Relaxed crystal structures

MnPt2 (I4/mmm), relaxed in r2SCAN:
{"group": "I4/mmm", "cell": {"a": 2.779, "c": 11.515}, "sites": [["Mn", "2a", 0, 0, 0], ["Pt", "4e", 0, 0, 0.3405]]}

MnPt2 (P4/mmm), relaxed in r2SCAN:
{"group": "P4/mmm", "cell": {"a": 2.784, "c": 11.485}, "sites": [["Mn", "2g", 0, 0, 0.1641], ["Pt", "1c", 0.5, 0.5, 0], ["Pt", "2h", 0.5, 0.5, 0.3215], ["Pt", "1b", 0, 0, 0.5]]}

MnPd2 (P4/mmm), relaxed in r2SCAN:
{"group": "P4/mmm", "cell": {"a": 2.817, "c": 11.156}, "sites": [["Mn", "2g", 0, 0, 0.1655], ["Pd", "1c", 0.5, 0.5, 0], ["Pd", "2h", 0.5, 0.5, 0.3223], ["Pd", "1b", 0, 0, 0.5]]}
